Relaxed surfaces of MnNaCa3Mo3O16 (P-4)

Miller indices refer to the conventional cell with roughly a = 5.2 Å, c = 11.3 Å. A slab's termination, or an adsorbate's site, needn't be the most stable one. Unless it was free, the lattice is the bulk crystal's, which may come from another functional.

A (001) slab (3 Ca, 1 Mn, 3 Mo, 1 Na and 16 O atoms), relaxed in r2SCAN+rVV10 with the first 8 atoms held:
24
Lattice="5.1754 0 0 0 5.1754 0 0 0 25.4168" pbc="T T F"
Ca 2.588 0 11.312
Mo 0 2.588 11.33
O 0.807 1.282 12.253
O 4.369 3.893 12.253
O 3.401 1.344 13.158
O 1.775 3.831 13.158
Ca 0 0 14.129
Mo 2.588 2.588 14.129
O 4.493 1.102 7.465
O 0.683 4.073 7.465
Mn 0 0 8.376
Na 2.588 2.588 8.59
O 1.148 0.697 9.275
O 4.027 4.479 9.275
O 3.909 1.84 10.364
O 1.267 3.336 10.364
O 1.344 1.742 15.079
O 3.831 3.434 15.079
O 3.873 0.889 15.999
O 1.302 4.287 15.999
Mo 2.588 0 16.902
Ca 0 2.588 16.877
O 1.721 1.155 17.888
O 3.454 4.02 17.888

A (001) slab (6 Ca, 2 Mn, 6 Mo, 2 Na and 32 O atoms), relaxed in r2SCAN+rVV10 with the first 28 atoms held:
48
Lattice="5.1754 0 0 0 5.1754 0 0 0 36.837" pbc="T T F"
O 0.807 1.282 12.253
O 4.369 3.893 12.253
O 3.401 1.344 13.158
O 1.775 3.831 13.158
Ca 0 0 14.129
Mo 2.588 2.588 14.129
O 1.344 1.775 15.099
O 3.831 3.401 15.099
O 3.893 0.807 16.004
O 1.282 4.369 16.004
Mo 2.588 0 16.927
Ca 0 2.588 16.945
O 1.858 1.267 17.907
O 3.318 3.908 17.907
O 4.521 1.145 18.93
O 0.655 4.03 18.93
Mn 0 0 19.839
Na 2.588 2.588 19.839
O 1.145 0.655 20.747
O 4.03 4.521 20.747
O 3.908 1.858 21.771
O 1.267 3.318 21.771
Ca 2.588 0 22.733
Mo 0 2.588 22.75
O 0.807 1.282 23.673
O 4.369 3.893 23.673
O 3.401 1.344 24.579
O 1.775 3.831 24.579
O 4.493 1.103 7.46
O 0.682 4.073 7.46
Mn 0 0 8.371
Na 2.588 2.588 8.591
O 1.149 0.696 9.27
O 4.026 4.479 9.27
O 3.91 1.841 10.364
O 1.265 3.335 10.364
Ca 2.588 0 11.294
Mo 0 2.588 11.335
Ca 0 0 25.552
Mo 2.588 2.588 25.55
O 1.344 1.742 26.501
O 3.831 3.433 26.501
O 3.873 0.889 27.422
O 1.303 4.287 27.422
Mo 2.588 0 28.326
Ca 0 2.588 28.3
O 1.721 1.156 29.311
O 3.455 4.02 29.311
